Relaxed surfaces of SiCr2Mn2B4 (Immm)

Miller indices refer to the conventional cell with roughly a = 2.9 Å, b = 17.9 Å, c = 2.9 Å. A slab's termination, or an adsorbate's site, needn't be the most stable one. Unless it was free, the lattice is the bulk crystal's, which may come from another functional.

A (010) slab (16 B, 8 Cr, 8 Mn and 4 Si atoms, net moment 19.8 μB), relaxed in r2SCAN:
36
Lattice="4.1532 0 0 0.0342 4.1531 0 0 0 32.2574" pbc="T T F"
Si 0 0 7.243
Cr 2.077 0 8.579
Cr 0.017 2.077 8.579
B 2.094 2.077 9.179
B 0 0 9.294
B 3.11 1.052 10.237
B 1.077 3.101 10.237
Mn 1.048 1.039 10.806
Mn 3.14 3.114 10.806
Mn 3.123 1.039 12.452
Mn 1.064 3.114 12.452
B 1.046 1.038 13.034
B 3.141 3.115 13.034
B 2.077 0 14.019
B 0.017 2.077 14.019
Cr 0 0 14.691
Cr 2.094 2.077 14.691
Si 2.077 0 16.129
Si 0.017 2.077 16.129
Cr 0 0 17.567
Cr 2.094 2.077 17.566
B 2.077 0 18.239
B 0.017 2.077 18.239
B 1.047 1.039 19.223
B 3.14 3.114 19.223
Mn 3.124 1.038 19.805
Mn 1.064 3.115 19.805
Mn 1.046 1.037 21.451
Mn 3.141 3.116 21.451
B 3.137 1.025 22.021
B 1.051 3.128 22.021
B 2.094 2.077 22.963
B 0 0 23.079
Cr 2.077 0 23.679
Cr 0.017 2.077 23.679
Si 2.094 2.077 25.014

A (010) slab (8 B, 4 Cr, 4 Mn and 2 Si atoms, net moment 5.9 μB), relaxed in r2SCAN with the first 8 atoms held:
18
Lattice="2.9247 0 0 0 2.9488 0 0 0 30.8191" pbc="T T F"
Mn 1.462 0 12.449
B 0 1.474 13.037
B 1.462 1.474 14.02
Cr 0 0 14.69
Si 1.462 1.474 16.129
Cr 0 0 17.567
B 1.462 1.474 18.238
B 0 1.474 19.22
Si 0 0 7.037
Cr 1.462 1.474 8.597
B 0 0 9.225
B 1.462 0 10.241
Mn 0 1.474 10.814
Mn 1.462 0 19.812
Mn 0 1.474 21.438
B 1.462 0 22.012
B 0 0 23.005
Cr 1.462 1.474 23.706

A (121) slab (24 B, 12 Cr, 12 Mn and 6 Si atoms, net moment 24.6 μB), relaxed in r2SCAN:
54
Lattice="4.1532 0 0 -0.0171 9.2254 0 0 0 25.3457" pbc="T T F"
B 4.125 7.196 7.145
B 1.033 3.278 7.318
Mn 3.068 3.811 7.335
Cr 1.992 7.908 7.406
Si 4.093 0.017 7.452
Mn 0.983 5.411 7.814
B 3.077 6.01 7.752
B 4.133 2.061 7.936
Cr 2.03 1.347 7.993
B 2.074 6.679 9.149
B 3.131 2.763 9.283
Mn 1.039 3.35 9.435
Cr 4.128 7.341 9.353
Si 2.046 8.747 9.735
Mn 3.125 4.936 9.799
B 1.046 5.494 9.944
Cr 0.006 0.944 9.981
B 2.086 1.601 10.104
B 0.008 6.222 11.181
B 1.061 2.32 11.341
Cr 2.085 6.879 11.344
Mn 3.136 2.885 11.478
Si 0.011 8.288 11.669
Mn 1.06 4.469 11.841
Cr 2.111 0.478 11.998
B 3.135 5.03 11.971
B 0.036 1.125 12.134
B 2.109 5.763 13.212
Cr 0.034 6.41 13.347
B 3.164 1.858 13.374
Mn 1.085 2.42 13.505
Si 2.117 7.826 13.677
Mn 3.162 4.003 13.868
Cr 0.06 0.01 14.001
B 1.084 4.569 14.005
B 2.136 0.667 14.165
B 0.059 5.288 15.241
B 1.099 1.394 15.401
Cr 2.139 5.944 15.365
Mn 3.173 1.952 15.546
Si 0.082 7.367 15.611
Mn 1.106 3.538 15.911
Cr 2.153 8.773 15.993
B 3.167 4.125 16.063
B 0.071 0.209 16.197
B 2.166 4.828 17.409
Cr 0.115 5.542 17.353
Mn 1.162 1.477 17.531
B 3.221 0.878 17.593
Si 2.206 6.872 17.894
Cr 0.136 8.206 17.939
Mn 3.231 3.077 18.011
B 1.112 3.61 18.027
B 2.156 8.918 18.201

A (101) slab (20 B, 10 Cr, 10 Mn and 5 Si atoms, net moment 21.5 μB), relaxed in r2SCAN with the first 18 atoms held:
45
Lattice="4.1532 0 0 -2.0766 8.9887 0 0 0 23.6245" pbc="T T F"
Si 0.034 0 10.255
Cr 2.111 1.438 10.255
B 0.034 2.109 10.255
B 2.111 6.88 10.255
Cr 0.034 7.55 10.255
B 3.158 3.092 11.293
Mn 1.081 3.679 11.293
Mn -0.996 5.309 11.293
B 1.081 5.897 11.293
Si 2.128 0 12.331
Cr 0.051 1.438 12.331
B 2.128 2.109 12.331
B 0.051 6.88 12.331
Cr 2.128 7.55 12.331
B 1.098 3.092 13.37
Mn 3.175 3.679 13.37
Mn 1.098 5.309 13.37
B -0.979 5.897 13.37
Mn 1.018 3.671 7.092
Mn -1.059 5.318 7.092
B 3.146 3.082 7.16
B 1.069 5.907 7.16
B 2.078 2.074 8.049
B 0.001 6.914 8.049
Si 2.048 0 8.119
Cr -0.019 1.421 8.231
Cr 2.058 7.568 8.231
B 1.075 3.074 9.199
Mn 3.135 3.678 9.225
Mn 1.059 5.311 9.225
B -1.001 5.915 9.199
Si 0.097 0 14.303
Cr 2.161 1.445 14.36
B 0.067 2.133 14.424
B 2.143 6.855 14.424
Cr 0.085 7.544 14.36
Mn 1.144 3.667 15.466
Mn -0.933 5.322 15.466
B 3.213 3.105 15.625
B 1.136 5.883 15.625
Cr 0.147 1.315 16.342
Cr 2.224 7.674 16.342
B 2.166 2.049 16.455
B 0.09 6.939 16.455
Si 2.211 0 16.713
